Relaxed point defects in Bi2MgO5 (Pbca)

Each is one defect in a periodic cell, named by the atoms that it adds and removes. Nearby atoms may have rearranged, and its site needn't be the most stable one. Unless it was free, the lattice is the bulk crystal's, which may come from another functional.

N in place of one O atom (Bi32Mg16NO79, charge -1), loosely relaxed in r2SCAN:
128
Lattice="-11.0133 0 0 -5.5066 0 10.1166 0 16.0333 0" pbc="T T T"
O -10.029 10.183 0.05
O -1.817 13.822 0.001
O -7.348 13.858 0.019
O -9.252 2.195 0.081
O -3.745 2.203 0.062
O -1.845 8.919 0.139
O -4.571 10.274 0.108
O -6.552 0.83 0.191
O -1.056 0.82 0.167
O -7.191 8.811 0.175
Bi -2.25 7.063 1.107
Bi -7.67 6.961 1.179
Bi -11.607 14.998 1.183
Bi -6.107 14.996 1.197
Bi -10.383 3.989 1.378
Bi -4.889 3.996 1.383
Mg -11.35 9.611 1.414
Bi -8.861 11.998 1.352
Bi -3.362 11.969 1.395
Mg -7.961 1.608 1.472
Mg -2.461 1.607 1.456
Mg -5.792 9.606 1.495
O -8.413 5.126 1.927
O -2.927 5.185 1.897
O -10.833 13.165 1.906
O -5.328 13.167 1.936
O -11.567 7.812 2.233
O -12.004 2.732 2.293
O -6.497 2.73 2.319
O -6.059 7.825 2.327
O -7.26 10.738 2.308
O -1.754 10.722 2.343
O -2.196 15.87 2.323
O -7.697 15.882 2.354
O -8.805 7.819 2.73
O -10.014 10.736 2.721
O -10.459 15.866 2.731
O -4.945 15.866 2.737
O -9.254 2.729 2.756
O -3.739 2.73 2.751
O -3.305 7.857 2.779
O -4.506 10.741 2.812
O -8.097 13.172 3.111
O -11.153 5.121 3.158
O -5.663 5.139 3.168
O -2.556 13.166 3.151
Mg -10.721 1.605 3.594
Mg -5.206 1.604 3.601
Mg -8.55 9.61 3.579
Bi -7.639 3.987 3.7
Bi -2.136 4.017 3.658
Mg -3.018 9.625 3.668
Bi -11.594 11.991 3.689
Bi -6.13 12.012 3.698
Bi -10.454 6.991 3.855
Bi -4.918 6.99 3.9
Bi -8.858 14.988 3.881
Bi -3.336 14.989 3.874
O -9.98 8.838 4.804
O -9.312 0.816 4.883
O -3.795 0.812 4.88
O -4.444 8.837 4.923
O -11.99 2.207 4.994
O -6.488 2.192 4.997
O -7.28 10.215 4.999
O -9.272 5.831 5.132
O -3.721 5.809 5.116
O -12.744 10.267 5.068
O -10.069 13.823 5.081
O -4.552 13.822 5.076
O -12.097 7.234 5.195
O -6.546 7.206 5.259
O -12.737 15.198 5.258
O -7.238 15.193 5.255
Bi -13.173 1.035 6.231
Bi -7.678 1.027 6.237
Bi -11.536 9.032 6.275
Bi -6.089 9.074 6.261
Bi -10.378 4.02 6.426
Bi -4.904 4.05 6.414
Bi -14.353 12.046 6.439
Mg -13.456 6.42 6.513
Bi -8.821 12.007 6.491
Mg -11.292 14.411 6.526
Mg -5.783 14.434 6.514
Mg -8.038 6.473 6.556
O -13.937 2.879 6.939
O -8.408 2.859 6.977
O -5.332 10.916 6.981
O -6.02 0.201 7.336
N -10.504 10.574 7.347
O -11.546 0.169 7.36
O -12.012 5.262 7.353
O -6.52 5.301 7.351
O -13.188 8.174 7.398
O -7.714 8.262 7.369
O -12.725 13.269 7.368
O -7.222 13.357 7.421
O -10.338 7.864 7.597
O -14.274 0.206 7.841
O -8.787 0.182 7.833
O -14.77 5.294 7.797
O -4.952 8.194 7.812
O -9.999 13.304 7.812
O -4.466 13.346 7.777
O -9.246 5.23 7.853
O -11.192 2.851 8.186
O -5.632 2.887 8.202
O -13.592 10.884 8.216
O -7.976 10.959 8.266
Bi -13.17 4.008 8.717
Mg -10.72 6.326 8.691
Mg -5.226 6.419 8.65
Mg -14.027 14.434 8.654
Mg -8.551 14.424 8.674
Bi -7.617 4.028 8.756
Bi -9.035 9.154 8.795
Bi -11.572 11.982 8.778
Bi -6.077 12.087 8.77
Bi -10.432 1.028 8.943
Bi -4.92 1.035 8.938
Bi -14.338 9.034 8.933
O -14.788 7.16 9.923
O -9.421 7.282 9.941
O -15.503 15.2 9.914
O -9.994 15.201 9.935
O -6.565 5.86 10.004
O -11.994 5.755 10.087

N in place of one O atom (Bi32Mg16NO79, charge +1), loosely relaxed in r2SCAN:
128
Lattice="-11.0133 0 0 -5.5066 0 10.1166 0 16.0333 0" pbc="T T T"
O -9.213 2.18 0.024
O -3.721 2.21 0.04
O -0.976 5.756 0
O -4.44 10.319 0.04
O -6.562 0.817 0.145
O -1.653 8.826 0.143
O -7.178 8.905 0.111
O -1.048 0.789 0.164
Bi -7.586 7.09 1.146
Bi -2.149 6.987 1.212
Bi -11.574 15.003 1.193
Bi -6.074 15.034 1.183
Bi -10.459 3.909 1.324
Mg -7.952 1.605 1.441
Mg -2.48 1.567 1.437
Bi -4.856 4.011 1.355
Mg -11.222 9.593 1.436
Mg -5.735 9.703 1.385
Bi -3.281 12.033 1.35
Bi -8.86 12.12 1.367
O -10.819 13.187 1.938
O -5.264 13.229 1.923
O -2.918 5.154 1.955
O -6.478 2.743 2.247
O -8.657 5.5 2.159
O -7.151 10.886 2.197
O -12.02 2.673 2.274
O -11.484 7.766 2.254
O -5.965 7.927 2.269
O -1.691 10.743 2.257
O -2.195 15.84 2.307
O -7.69 15.881 2.32
O -8.685 8.119 2.642
O -9.224 2.739 2.711
O -3.746 2.719 2.728
O -4.473 10.787 2.719
O -10.443 15.887 2.743
O -4.941 15.879 2.749
O -9.954 10.729 2.778
O -3.219 7.813 2.863
O -11.183 4.988 3.114
O -5.715 5.206 3.074
O -8.057 13.204 3.14
O -2.574 13.15 3.194
Mg -8.3 9.818 3.398
Bi -10.014 6.708 3.521
Mg -10.701 1.627 3.596
Mg -5.198 1.615 3.582
Mg -3.075 9.667 3.577
Bi -6.023 12.102 3.641
Bi -7.606 3.93 3.726
Bi -2.142 3.944 3.682
Bi -11.622 11.994 3.703
Bi -4.939 6.999 3.892
Bi -8.837 15.034 3.882
Bi -3.325 15.01 3.872
O -3.777 0.839 4.868
O -9.291 0.869 4.876
O -4.491 8.868 4.884
O -11.994 2.205 4.989
O -6.495 2.208 4.967
O -12.485 6.661 4.993
O -7.377 10.256 5.037
O -12.922 10.411 4.955
O -9.033 5.596 5.083
O -4.545 13.849 5.098
O -10.025 13.864 5.102
O -6.619 7.259 5.172
O -3.947 5.782 5.262
O -12.733 15.203 5.253
O -7.228 15.229 5.258
N -11.437 7.136 5.356
Bi -13.174 1.038 6.238
Bi -7.68 1.061 6.243
Bi -6.131 9.08 6.232
Bi -10.397 4.066 6.431
Bi -14.366 12.116 6.365
Bi -8.791 12.139 6.416
Bi -4.959 3.978 6.513
Mg -7.931 6.382 6.509
Bi -11.857 9.311 6.479
Mg -11.289 14.45 6.51
Mg -5.771 14.469 6.531
Mg -13.723 6.262 6.716
O -8.414 2.924 6.94
O -10.763 11.08 6.918
O -13.925 2.859 7.01
O -5.296 10.889 6.97
O -6.015 0.235 7.319
O -7.792 8.215 7.284
O -11.54 0.193 7.357
O -12.069 5.295 7.397
O -6.514 5.308 7.405
O -13.276 7.983 7.438
O -12.753 13.327 7.387
O -7.212 13.376 7.412
O -14.312 0.167 7.796
O -8.773 0.217 7.83
O -9.3 5.355 7.808
O -5.018 8.172 7.813
O -4.471 13.304 7.837
O -9.969 13.395 7.831
O -10.516 8.346 7.949
O -13.307 10.594 7.871
O -14.841 5.175 7.967
O -8.031 10.897 8.148
O -11.148 2.878 8.199
O -5.743 2.868 8.305
Mg -5.242 6.404 8.732
Mg -10.757 6.488 8.666
Bi -11.524 12.125 8.728
Bi -6.101 12.056 8.749
Mg -14.028 14.444 8.675
Mg -8.503 14.48 8.695
Bi -13.125 3.944 8.781
Bi -7.706 4.065 8.773
Bi -10.418 1.043 8.932
Bi -4.919 1.022 8.937
Bi -14.371 9.026 8.899
Bi -8.806 9.075 8.941
O -15.459 15.208 9.942
O -14.802 7.232 9.977
O -9.283 7.218 9.986
O -9.944 15.243 9.956
O -12.003 5.795 10.106
O -15.471 10.292 10.102
O -12.782 13.83 10.108
O -7.265 13.829 10.101

N in place of one O atom (Bi32Mg16NO79, charge +3), loosely relaxed in r2SCAN:
128
Lattice="-11.0133 0 0 -5.5066 0 10.1166 0 16.0333 0" pbc="T T T"
O -9.225 2.18 0.021
O -3.728 2.229 0.017
O -0.987 5.763 0.007
O -9.994 10.295 0.03
O -7.172 8.878 0.118
O -6.54 0.838 0.17
O -1.054 0.782 0.155
O -1.677 8.823 0.197
Bi -7.557 7.06 1.141
Bi -2.192 6.963 1.186
Bi -11.568 14.996 1.189
Bi -6.05 15.034 1.186
Bi -10.492 3.817 1.287
Bi -4.888 3.989 1.347
Mg -2.501 1.548 1.414
Mg -7.976 1.575 1.436
Mg -5.727 9.69 1.389
Bi -3.257 12.014 1.381
Bi -8.849 12.109 1.387
Mg -11.238 9.601 1.476
O -2.96 5.127 1.918
O -5.257 13.189 1.874
O -10.826 13.164 1.956
O -8.662 5.471 2.118
O -7.151 10.853 2.208
O -12.044 2.643 2.277
O -6.525 2.732 2.279
O -11.477 7.754 2.266
O -5.952 7.902 2.268
O -1.685 10.721 2.332
O -2.198 15.823 2.292
O -7.688 15.854 2.305
O -9.249 2.712 2.71
O -3.777 2.69 2.718
O -8.679 8.075 2.706
O -4.453 10.739 2.722
O -10.437 15.868 2.735
O -9.941 10.728 2.804
O -4.945 15.838 2.781
O -3.187 7.762 2.88
O -11.212 4.968 3.104
O -5.746 5.179 3.095
O -2.575 13.127 3.219
O -8.046 13.18 3.155
Bi -10.044 6.649 3.364
Mg -8.298 9.801 3.434
Mg -10.727 1.597 3.607
Mg -5.206 1.581 3.599
Mg -3.039 9.623 3.596
Bi -6.012 12.08 3.624
Bi -7.613 3.855 3.738
Bi -2.193 3.908 3.679
Bi -11.575 11.996 3.719
Bi -4.934 6.967 3.898
Bi -8.826 15.019 3.875
Bi -3.298 15.007 3.878
O -9.307 0.841 4.874
O -3.779 0.824 4.873
O -6.515 2.212 4.948
O -4.434 8.823 4.904
O -12.004 2.219 5
O -12.714 10.167 4.954
O -7.323 10.268 5.039
O -9.312 5.941 5.143
N -11.478 7.62 5.054
O -10.012 13.841 5.1
O -4.499 13.841 5.136
O -3.852 5.76 5.197
O -12.327 6.788 5.163
O -6.596 7.258 5.19
O -12.703 15.223 5.241
O -7.218 15.236 5.244
Bi -13.182 1.042 6.243
Bi -7.699 1.058 6.234
Bi -6.081 9.089 6.231
Bi -10.435 4.062 6.404
Bi -14.386 12.187 6.362
Bi -8.766 12.157 6.421
Bi -4.975 3.988 6.516
Mg -7.962 6.446 6.508
Mg -11.275 14.464 6.499
Mg -5.771 14.488 6.514
Mg -13.726 6.28 6.705
Bi -11.928 9.38 6.69
O -8.412 2.936 6.9
O -13.947 2.871 6.989
O -5.261 10.892 6.986
O -10.76 11.066 6.954
O -6.022 0.251 7.3
O -12.073 5.301 7.346
O -7.737 8.25 7.318
O -11.556 0.194 7.369
O -6.536 5.33 7.39
O -12.748 13.339 7.384
O -7.2 13.384 7.404
O -13.25 7.961 7.507
O -14.315 0.187 7.805
O -8.778 0.227 7.828
O -9.308 5.352 7.764
O -4.979 8.162 7.818
O -10.467 8.304 7.791
O -4.455 13.322 7.823
O -9.96 13.408 7.826
O -14.849 5.198 7.949
O -13.325 10.592 7.943
O -11.162 2.888 8.159
O -8.021 10.929 8.182
O -5.739 2.885 8.307
Mg -10.761 6.476 8.625
Bi -7.731 4.062 8.737
Mg -5.255 6.398 8.733
Mg -14.017 14.469 8.675
Mg -8.491 14.495 8.702
Bi -13.144 3.943 8.752
Bi -6.091 12.073 8.76
Bi -11.511 12.214 8.786
Bi -4.936 1.02 8.925
Bi -10.427 1.051 8.925
Bi -8.791 9.101 8.934
Bi -14.409 9.024 8.965
O -9.316 7.247 9.931
O -15.465 15.202 9.932
O -14.818 7.227 10.026
O -9.93 15.258 9.96
O -11.99 5.785 10.077
O -9.995 10.307 10.105
O -7.258 13.814 10.102
O -12.757 13.852 10.087

N in place of one O atom (Bi32Mg16NO79, atomic moments summing to 0.7 μB), loosely relaxed in r2SCAN:
128
Lattice="-11.0133 0 0 -5.5066 0 10.1166 0 16.0333 0" pbc="T T T"
O -9.183 2.213 0.035
O -3.708 2.16 0.048
O -10.096 10.337 0.015
O -4.538 10.325 0.004
O -1.764 8.921 0.123
O -6.528 0.805 0.198
O -1.023 0.814 0.199
O -7.286 8.857 0.221
Bi -7.673 6.971 1.232
Bi -2.193 7 1.161
Bi -11.586 14.994 1.179
Bi -6.048 15.03 1.198
Bi -10.418 3.987 1.421
Bi -4.891 3.968 1.378
Mg -11.315 9.579 1.432
Mg -5.764 9.621 1.385
Bi -3.313 11.954 1.37
Bi -8.95 12.051 1.42
Mg -7.952 1.608 1.464
Mg -2.456 1.58 1.466
O -5.338 13.136 1.773
O -8.437 5.104 1.922
O -2.925 5.133 1.908
O -10.904 13.132 1.905
O -11.591 7.78 2.19
O -7.194 10.83 2.193
O -12.014 2.666 2.325
O -6.483 2.689 2.327
O -1.727 10.687 2.333
O -7.733 15.811 2.264
O -2.237 15.798 2.276
O -6.071 7.926 2.369
O -9.254 2.699 2.744
O -3.755 2.69 2.728
O -8.781 7.852 2.734
O -9.971 10.673 2.733
O -4.499 10.724 2.726
O -3.312 7.848 2.765
O -10.492 15.82 2.797
O -4.971 15.813 2.813
O -5.71 5.187 3.077
O -11.208 5.057 3.196
O -8.138 13.146 3.203
O -2.625 13.107 3.211
Mg -8.297 9.614 3.377
Mg -10.716 1.601 3.61
Mg -5.204 1.598 3.618
Mg -3.076 9.618 3.637
Bi -6.074 12.012 3.621
Bi -7.654 3.989 3.686
Bi -2.143 3.958 3.677
Bi -11.658 11.936 3.726
Bi -4.913 6.984 3.868
Bi -8.828 15.027 3.894
Bi -3.306 14.988 3.904
Bi -10.469 6.936 3.953
O -3.758 0.821 4.868
O -9.262 0.853 4.864
O -7.117 10.252 4.86
O -11.97 2.181 5.027
O -4.412 8.799 4.977
O -13.036 10.527 5.041
O -6.436 2.184 5.059
O -3.75 5.763 5.077
O -9.525 9.286 5.125
O -9.15 5.596 5.19
O -6.542 7.186 5.237
O -9.971 13.886 5.204
O -4.502 13.865 5.185
O -12.217 7.465 5.318
O -12.704 15.203 5.251
O -7.196 15.219 5.251
N -10.216 10.212 5.577
Bi -6.105 9.041 6.248
Bi -13.168 1.049 6.26
Bi -7.66 1.049 6.269
Bi -8.708 12.212 6.34
Bi -10.333 4.047 6.435
Bi -4.906 4.002 6.441
Bi -14.455 12.069 6.405
Mg -13.496 6.341 6.478
Mg -7.934 6.355 6.527
Bi -12.098 9.169 6.533
Mg -11.323 14.432 6.528
Mg -5.767 14.482 6.567
O -8.421 2.844 7.035
O -13.936 2.861 6.996
O -5.388 10.906 6.984
O -11.988 5.311 7.344
O -7.808 8.209 7.267
O -11.604 0.144 7.418
O -6.083 0.185 7.437
O -6.49 5.264 7.375
O -12.793 13.293 7.374
O -7.255 13.385 7.391
O -13.451 7.961 7.569
O -8.858 0.129 7.759
O -14.359 0.159 7.77
O -14.77 5.275 7.8
O -10.059 13.191 7.794
O -9.253 5.298 7.89
O -5.123 8.241 7.937
O -10.561 8.315 7.902
O -4.553 13.293 7.912
O -13.431 10.669 8.049
O -8.148 10.903 8.065
O -11.203 2.856 8.242
O -5.662 2.877 8.23
Bi -13.138 4.056 8.742
Mg -5.211 6.382 8.67
Mg -10.737 6.462 8.663
Mg -8.563 14.433 8.674
Mg -14.103 14.453 8.657
Bi -7.64 4.056 8.805
Bi -6.157 12.011 8.776
Bi -10.42 1.049 8.917
Bi -8.872 9.077 8.9
Bi -11.716 12.224 8.916
Bi -4.9 1.062 8.957
Bi -14.458 9.005 9.045
O -9.996 15.174 9.895
O -6.555 5.812 10.002
O -14.878 7.166 10.029
O -9.344 7.246 9.973
O -12.75 13.849 9.999
O -7.267 13.843 10.046
O -15.43 15.238 9.986
O -12.005 5.839 10.071

N in place of one O atom (Bi32Mg16NO79, charge +2, atomic moments summing to 0.8 μB), loosely relaxed in r2SCAN:
128
Lattice="-11.0133 0 0 -5.5066 0 10.1166 0 16.0333 0" pbc="T T T"
O -9.23 2.182 0.041
O -3.723 2.217 0.03
O -9.978 10.286 0.015
O -4.485 10.314 0.006
O -7.179 8.874 0.134
O -6.545 0.828 0.169
O -1.05 0.789 0.163
O -1.682 8.842 0.167
Bi -2.172 6.972 1.175
Bi -7.578 7.059 1.169
Bi -11.57 15 1.192
Bi -6.06 15.029 1.191
Bi -10.47 3.863 1.321
Mg -7.963 1.589 1.444
Mg -2.486 1.561 1.428
Bi -4.872 4.004 1.357
Mg -5.727 9.683 1.394
Bi -3.265 12.001 1.379
Bi -8.855 12.107 1.386
Mg -11.234 9.594 1.451
O -2.939 5.14 1.931
O -10.822 13.17 1.943
O -5.258 13.195 1.891
O -8.671 5.484 2.162
O -11.437 7.722 2.158
O -7.149 10.86 2.206
O -12.027 2.66 2.28
O -6.507 2.741 2.272
O -5.967 7.91 2.285
O -1.681 10.718 2.316
O -2.195 15.831 2.3
O -7.687 15.865 2.315
O -9.235 2.722 2.721
O -3.757 2.703 2.725
O -8.692 8.092 2.704
O -4.458 10.748 2.732
O -10.441 15.872 2.744
O -9.945 10.724 2.799
O -4.943 15.85 2.774
O -3.197 7.793 2.851
O -11.205 4.979 3.125
O -5.731 5.189 3.085
O -8.049 13.188 3.148
O -2.572 13.132 3.21
Bi -10.057 6.685 3.446
Mg -8.294 9.809 3.42
Mg -10.715 1.606 3.608
Mg -5.196 1.595 3.591
Mg -3.039 9.637 3.606
Bi -6.017 12.081 3.629
Bi -7.607 3.887 3.736
Bi -2.168 3.935 3.687
Bi -11.59 11.995 3.714
Bi -4.921 6.976 3.891
Bi -8.829 15.021 3.878
Bi -3.304 15.007 3.877
O -9.301 0.844 4.877
O -3.777 0.828 4.875
O -6.507 2.201 4.949
N -11.614 7.712 4.902
O -4.438 8.828 4.908
O -12.001 2.21 4.995
O -12.848 10.346 5.01
O -7.336 10.256 5.038
O -9.206 5.798 5.125
O -12.418 6.805 5.076
O -10.017 13.847 5.104
O -4.512 13.844 5.13
O -3.884 5.749 5.209
O -6.59 7.249 5.187
O -12.716 15.208 5.251
O -7.221 15.227 5.253
Bi -13.174 1.039 6.247
Bi -7.691 1.055 6.24
Bi -6.094 9.079 6.234
Bi -10.422 4.075 6.425
Bi -8.778 12.138 6.419
Bi -14.384 12.157 6.375
Bi -4.956 3.988 6.502
Mg -7.947 6.425 6.516
Mg -11.281 14.455 6.506
Mg -5.774 14.476 6.527
Bi -11.918 9.348 6.619
Mg -13.678 6.263 6.668
O -8.409 2.929 6.907
O -10.758 11.056 6.94
O -13.93 2.864 6.998
O -5.284 10.892 6.977
O -6.03 0.234 7.323
O -7.744 8.234 7.315
O -11.553 0.186 7.371
O -12.054 5.294 7.384
O -6.52 5.311 7.379
O -12.752 13.332 7.39
O -7.21 13.375 7.408
O -13.25 7.946 7.499
O -14.315 0.177 7.804
O -8.783 0.218 7.826
O -9.297 5.347 7.798
O -4.989 8.168 7.822
O -10.475 8.307 7.834
O -4.468 13.317 7.842
O -9.964 13.396 7.827
O -14.827 5.199 7.925
O -13.318 10.573 7.919
O -11.16 2.881 8.184
O -8.035 10.921 8.175
O -5.724 2.877 8.297
Bi -7.708 4.062 8.744
Mg -5.24 6.39 8.716
Mg -10.762 6.476 8.651
Mg -14.024 14.457 8.68
Mg -8.497 14.488 8.699
Bi -13.136 3.953 8.759
Bi -6.098 12.058 8.752
Bi -11.512 12.171 8.76
Bi -10.424 1.049 8.928
Bi -4.927 1.022 8.932
Bi -14.39 9.005 8.948
Bi -8.809 9.091 8.931
O -15.458 15.209 9.944
O -14.801 7.205 10.003
O -9.315 7.236 9.954
O -9.942 15.245 9.956
O -11.992 5.783 10.11
O -6.507 5.753 10.083
O -12.765 13.839 10.097
O -7.264 13.819 10.104

In in place of one Bi atom (Bi31InMg16O80, charge -2), loosely relaxed in r2SCAN:
128
Lattice="-11.0133 0 0 -5.5066 0 10.1166 0 16.0333 0" pbc="T T T"
O -9.25 2.17 0.095
O -3.662 2.338 0.063
O -10.044 10.215 0.062
O -4.534 10.215 0.06
O -6.541 0.824 0.216
O -1.043 0.808 0.155
O -7.219 8.836 0.172
O -1.714 8.83 0.179
Bi -6.039 15.038 1.117
Bi -7.663 6.963 1.173
Bi -2.162 6.956 1.178
Bi -11.605 15.001 1.174
Bi -4.84 3.861 1.317
Mg -2.455 1.61 1.421
Bi -10.366 3.961 1.353
Bi -8.887 12.008 1.385
Bi -3.409 12.025 1.373
Mg -7.937 1.55 1.464
Mg -11.324 9.619 1.457
Mg -5.811 9.616 1.455
O -8.405 5.134 1.921
O -2.92 5.116 1.89
O -10.869 13.151 1.909
O -5.382 13.155 1.919
O -11.988 2.715 2.282
O -6.479 2.673 2.348
O -11.57 7.845 2.317
O -6.057 7.839 2.307
O -7.278 10.731 2.303
O -1.783 10.746 2.289
O -7.726 15.775 2.295
O -2.225 15.852 2.283
O -9.236 2.714 2.744
O -8.811 7.844 2.724
O -3.304 7.82 2.739
O -10.043 10.73 2.745
O -4.529 10.735 2.744
O -3.732 2.69 2.79
O -10.483 15.84 2.754
O -4.983 15.83 2.81
O -11.173 5.146 3.114
O -2.615 13.157 3.134
O -5.67 5.128 3.163
O -8.155 13.089 3.201
Mg -10.705 1.599 3.592
Mg -8.565 9.618 3.589
Mg -3.062 9.609 3.579
Mg -5.203 1.583 3.651
Bi -7.613 3.954 3.696
Bi -2.118 3.957 3.677
Bi -11.657 12 3.67
Bi -6.142 12.013 3.68
Bi -4.927 6.949 3.868
Bi -10.418 6.968 3.867
Bi -8.837 14.991 3.879
Bi -3.34 15.01 3.889
O -9.289 0.82 4.851
O -3.772 0.822 4.925
O -9.967 8.837 4.871
O -4.467 8.822 4.864
O -11.998 2.212 4.958
O -6.501 2.17 5.034
O -12.796 10.215 4.971
O -7.292 10.215 4.991
O -9.214 5.83 5.089
O -3.713 5.816 5.106
O -10.044 13.839 5.128
O -4.519 13.816 5.13
O -12.057 7.213 5.224
O -6.554 7.204 5.234
O -12.723 15.183 5.205
O -7.219 15.18 5.239
Bi -11.599 9.067 6.22
Bi -6.096 9.056 6.224
Bi -13.122 1.028 6.26
Bi -7.697 1.002 6.271
Bi -14.39 12.071 6.432
Bi -8.898 12.078 6.424
Bi -10.425 3.993 6.484
Bi -4.873 4.036 6.452
Mg -13.476 6.43 6.515
Mg -7.957 6.398 6.517
Mg -5.805 14.431 6.513
Mg -11.301 14.486 6.529
O -10.877 10.913 6.944
O -13.899 2.879 6.967
O -8.412 2.894 6.956
O -5.354 10.899 6.954
O -11.529 0.236 7.318
O -6.001 0.181 7.345
O -13.246 8.236 7.334
O -6.485 5.3 7.359
O -12.01 5.355 7.363
O -7.727 8.202 7.354
O -12.777 13.331 7.362
O -7.274 13.311 7.367
O -14.283 0.185 7.84
O -8.79 0.17 7.79
O -14.753 5.312 7.789
O -9.248 5.308 7.802
O -10.484 8.217 7.812
O -4.975 8.206 7.813
O -10.029 13.323 7.808
O -4.518 13.315 7.818
O -5.646 2.877 8.224
O -11.181 2.97 8.234
O -13.623 10.916 8.224
O -8.116 10.899 8.202
Mg -10.711 6.42 8.647
Mg -5.21 6.404 8.644
Bi -13.089 4.028 8.732
Bi -7.672 3.991 8.742
Bi -6.141 12.06 8.744
Mg -14.053 14.439 8.677
Mg -8.579 14.472 8.679
Bi -11.645 12.085 8.751
Bi -4.903 1.022 8.931
In -10.393 1.086 8.944
Bi -14.357 9.063 8.939
Bi -8.846 9.058 8.938
O -14.797 7.194 9.921
O -9.295 7.196 9.926
O -7.253 13.819 10.032
O -15.473 15.194 9.952
O -9.91 15.191 9.987
O -11.971 5.827 10.054
O -6.459 5.82 10.071
O -12.777 13.802 10.054

In in place of one Bi atom (Bi31InMg16O80), loosely relaxed in r2SCAN:
128
Lattice="-11.0133 0 0 -5.5066 0 10.1166 0 16.0333 0" pbc="T T T"
O -3.756 2.205 0.032
O -10.051 10.25 0.035
O -9.444 2.432 0.136
O -1.561 8.677 0.123
O -4.426 10.12 0.13
O -6.62 0.839 0.156
O -1.122 0.803 0.15
O -0.62 5.511 0.197
O -7.23 8.85 0.188
Bi -2.026 6.866 1.211
Bi -7.688 6.97 1.173
Bi -11.622 15.002 1.18
Bi -6.144 15.017 1.183
Mg -2.477 1.617 1.445
Mg -8.05 1.657 1.439
Bi -4.907 3.968 1.352
Mg -11.291 9.611 1.44
Bi -8.878 11.998 1.373
Bi -3.394 11.991 1.362
In -10.426 4.017 1.494
Mg -5.804 9.611 1.463
O -8.524 5.106 1.801
O -2.895 5.09 1.88
O -10.86 13.152 1.883
O -5.38 13.163 1.894
O -12.006 2.749 2.251
O -6.52 2.727 2.264
O -6.029 7.817 2.273
O -11.52 7.86 2.343
O -7.269 10.737 2.311
O -1.767 10.725 2.257
O -7.768 15.885 2.295
O -2.241 15.858 2.299
O -3.771 2.707 2.73
O -3.246 7.788 2.711
O -10.02 10.723 2.746
O -9.245 2.713 2.802
O -8.758 7.803 2.797
O -4.516 10.74 2.76
O -10.513 15.842 2.771
O -5 15.852 2.75
O -5.652 5.139 3.111
O -8.107 13.173 3.136
O -2.609 13.155 3.133
O -11.231 5.19 3.156
Mg -10.724 1.613 3.579
Mg -5.246 1.609 3.585
Bi -7.689 3.974 3.636
Mg -8.542 9.614 3.608
Mg -3.023 9.589 3.569
Bi -2.122 3.945 3.671
Bi -11.644 11.981 3.663
Bi -6.127 12.004 3.684
Bi -4.891 6.962 3.839
Bi -10.409 6.974 3.906
Bi -8.867 15.002 3.885
Bi -3.366 14.995 3.869
O -9.342 0.802 4.908
O -3.84 0.815 4.881
O -9.935 8.833 4.91
O -4.426 8.812 4.853
O -12.022 2.184 4.969
O -6.531 2.225 4.969
O -12.751 10.206 4.967
O -7.236 10.207 4.989
O -9.211 5.789 5.105
O -3.703 5.812 5.102
O -10.047 13.809 5.111
O -4.553 13.827 5.106
O -6.498 7.162 5.234
O -7.226 15.225 5.228
O -12.029 7.215 5.268
O -12.78 15.209 5.258
Bi -7.685 1.048 6.233
Bi -13.224 1.059 6.23
Bi -6.052 9.034 6.221
Bi -11.574 9.069 6.258
Bi -10.403 4.036 6.409
Bi -4.903 4.112 6.418
Bi -14.387 12.08 6.443
Mg -13.461 6.439 6.511
Mg -7.943 6.408 6.509
Bi -8.885 12.042 6.461
Mg -11.316 14.448 6.501
Mg -5.823 14.445 6.509
O -13.959 2.93 6.92
O -8.427 2.891 6.971
O -10.874 10.919 6.986
O -5.318 10.885 6.979
O -7.719 8.215 7.306
O -11.6 0.189 7.354
O -6.067 0.189 7.374
O -11.998 5.307 7.36
O -13.22 8.233 7.36
O -12.777 13.343 7.387
O -7.279 13.315 7.366
O -6.497 5.359 7.464
O -8.834 0.197 7.804
O -14.745 5.327 7.807
O -9.257 5.277 7.769
O -4.951 8.173 7.813
O -10.027 13.324 7.812
O -4.52 13.354 7.806
O -14.318 0.293 7.883
O -10.455 8.206 7.864
O -5.746 2.877 8.124
O -11.194 2.878 8.174
O -13.606 10.932 8.219
O -8.087 10.878 8.244
Bi -7.658 4.009 8.737
Bi -13.151 4.055 8.727
Mg -10.687 6.397 8.657
Mg -5.175 6.383 8.74
Bi -6.125 12.059 8.741
Mg -14.083 14.497 8.667
Mg -8.568 14.456 8.663
Bi -11.649 12.091 8.753
Bi -10.47 1.042 8.926
Bi -14.354 9.083 8.931
Bi -4.984 1.108 8.965
Bi -8.771 8.99 8.96
O -9.107 7.042 9.873
O -10.023 15.223 9.931
O -11.997 5.823 10.04
O -14.82 7.251 9.955
O -15.474 15.3 9.97
O -12.832 13.842 10.063
O -7.292 13.836 10.053
